Relaxed crystal structures

Cs2AgHgCl6 (P42/mnm), relaxed in r2SCAN+rVV10:
{"group": "P4_2/mnm", "cell": {"a": 7.384, "c": 10.431}, "sites": [["Cs", "4d", 0, 0.5, 0.25], ["Ag", "2a", 0, 0, 0], ["Hg", "2b", 0, 0, 0.5], ["Cl", "4e", 0, 0, 0.2382], ["Cl", "4f", 0.2388, 0.2388, 0], ["Cl", "4g", 0.2648, 0.7352, 0]]}

AgHgMnCl5 (Cc), relaxed in r2SCAN+rVV10:
{"group": "Cc", "cell": {"a": 13.763, "b": 6.57, "c": 9.215, "beta": 113.74}, "sites": [["Mn", "4a", 0, 0.0209, 0], ["Ag", "4a", 0.3688, -0.0451, 0.7267], ["Hg", "4a", 0.1973, 0.4476, 0.3795], ["Cl", "4a", 0.8863, 0.305, 0.0153], ["Cl", "4a", 0.0654, 0.3346, 0.4623], ["Cl", "4a", 0.317, 0.3285, 0.8335], ["Cl", "4a", 0.4996, 0.3499, 0.2432], ["Cl", "4a", 0.6734, 0.3159, 0.6314]]}

AgHgMnI5 (P21), relaxed in r2SCAN+rVV10:
{"group": "P2_1", "cell": {"a": 7.199, "b": 7.115, "c": 11.535, "beta": 106.09}, "sites": [["Mn", "2a", 0.7163, 0, 0.9505], ["Ag", "2a", 0.2342, 0.916, 0.2845], ["Hg", "2a", 0.802, 0.9232, 0.5023], ["I", "2a", 0.0278, 0.241, 0.9096], ["I", "2a", 0.2245, 0.3095, 0.2716], ["I", "2a", 0.4018, 0.2752, 0.7164], ["I", "2a", 0.6165, 0.2742, 0.0903], ["I", "2a", 0.7939, 0.3221, 0.4811]]}

AgHgNiCl6 (Pc), relaxed in r2SCAN+rVV10:
{"group": "Pn", "cell": {"a": 5.822, "b": 6.201, "c": 11.171, "beta": 94.08}, "sites": [["Ni", "2a", 0, 0.2458, 0], ["Ag", "2a", 0.012, 0.2301, 0.3347], ["Hg", "2a", -0.0208, 0.2755, 0.669], ["Cl", "2a", 0.2419, 0.5716, -0.0068], ["Cl", "2a", 0.7558, 0.9246, 0.9998], ["Cl", "2a", 0.2511, 0.5984, 0.3553], ["Cl", "2a", 0.7133, 0.8989, 0.3471], ["Cl", "2a", 0.2923, 0.6105, 0.6602], ["Cl", "2a", 0.7435, 0.8957, 0.6538]]}

Na2AgHgCl6 (P21/c), relaxed in r2SCAN+rVV10:
{"group": "P2_1/n", "cell": {"a": 6.504, "b": 7.482, "c": 9.785, "beta": 95.23}, "sites": [["Ag", "2a", 0, 0, 0], ["Hg", "2d", 0, 0, 0.5], ["Na", "4e", 0.5378, 0.8873, 0.2264], ["Cl", "4e", 0.161, 0.0584, 0.2336], ["Cl", "4e", 0.692, 0.162, 0.058], ["Cl", "4e", 0.1897, 0.3469, 0.9179]]}

Ag3HgCl6 (P21/c), relaxed in r2SCAN+rVV10:
{"group": "P2_1/n", "cell": {"a": 6.456, "b": 7.177, "c": 9.875, "beta": 92.92}, "sites": [["Ag", "2a", 0, 0, 0], ["Hg", "2d", 0, 0, 0.5], ["Ag", "4e", 0.5374, 0.8908, 0.2361], ["Cl", "4e", 0.1619, 0.0671, 0.2306], ["Cl", "4e", 0.6859, 0.1554, 0.0703], ["Cl", "4e", 0.1844, 0.3506, 0.9187]]}

K2AgHgCl6 (P21/c), relaxed in r2SCAN+rVV10:
{"group": "P2_1/n", "cell": {"a": 6.589, "b": 7.837, "c": 10.312, "beta": 91.39}, "sites": [["Ag", "2a", 0, 0, 0], ["Hg", "2d", 0, 0, 0.5], ["K", "4e", 0.5444, 0.8912, 0.2429], ["Cl", "4e", 0.0911, 0.0029, 0.2322], ["Cl", "4e", 0.6949, 0.1704, 0.0448], ["Cl", "4e", 0.1951, 0.3417, 0.9562]]}

Ag2HgCl6 (I41/amd), relaxed in r2SCAN+rVV10:
{"group": "I4_1/amd", "origin": 2, "cell": {"a": 9.909, "c": 11.478}, "sites": [["Ag", "8c", 0, 0, 0], ["Hg", "4b", 0, 0.25, 0.375], ["Cl", "8e", 0, 0.25, 0.1766], ["Cl", "16g", 0.183, 0.433, 0.875]]}

NaAgHgCl5 (Cc), relaxed in r2SCAN+rVV10:
{"group": "Cc", "cell": {"a": 13.788, "b": 6.901, "c": 9.37, "beta": 115.19}, "sites": [["Ag", "4a", 0, -0.0087, 0], ["Na", "4a", 0.3918, 0.9695, 0.7632], ["Hg", "4a", 0.2102, 0.3537, 0.3738], ["Cl", "4a", 0.8881, 0.3283, 0.0255], ["Cl", "4a", 0.0823, 0.3836, 0.4826], ["Cl", "4a", 0.319, 0.3493, 0.8561], ["Cl", "4a", 0.4991, 0.3863, 0.2518], ["Cl", "4a", 0.6788, 0.3552, 0.6302]]}
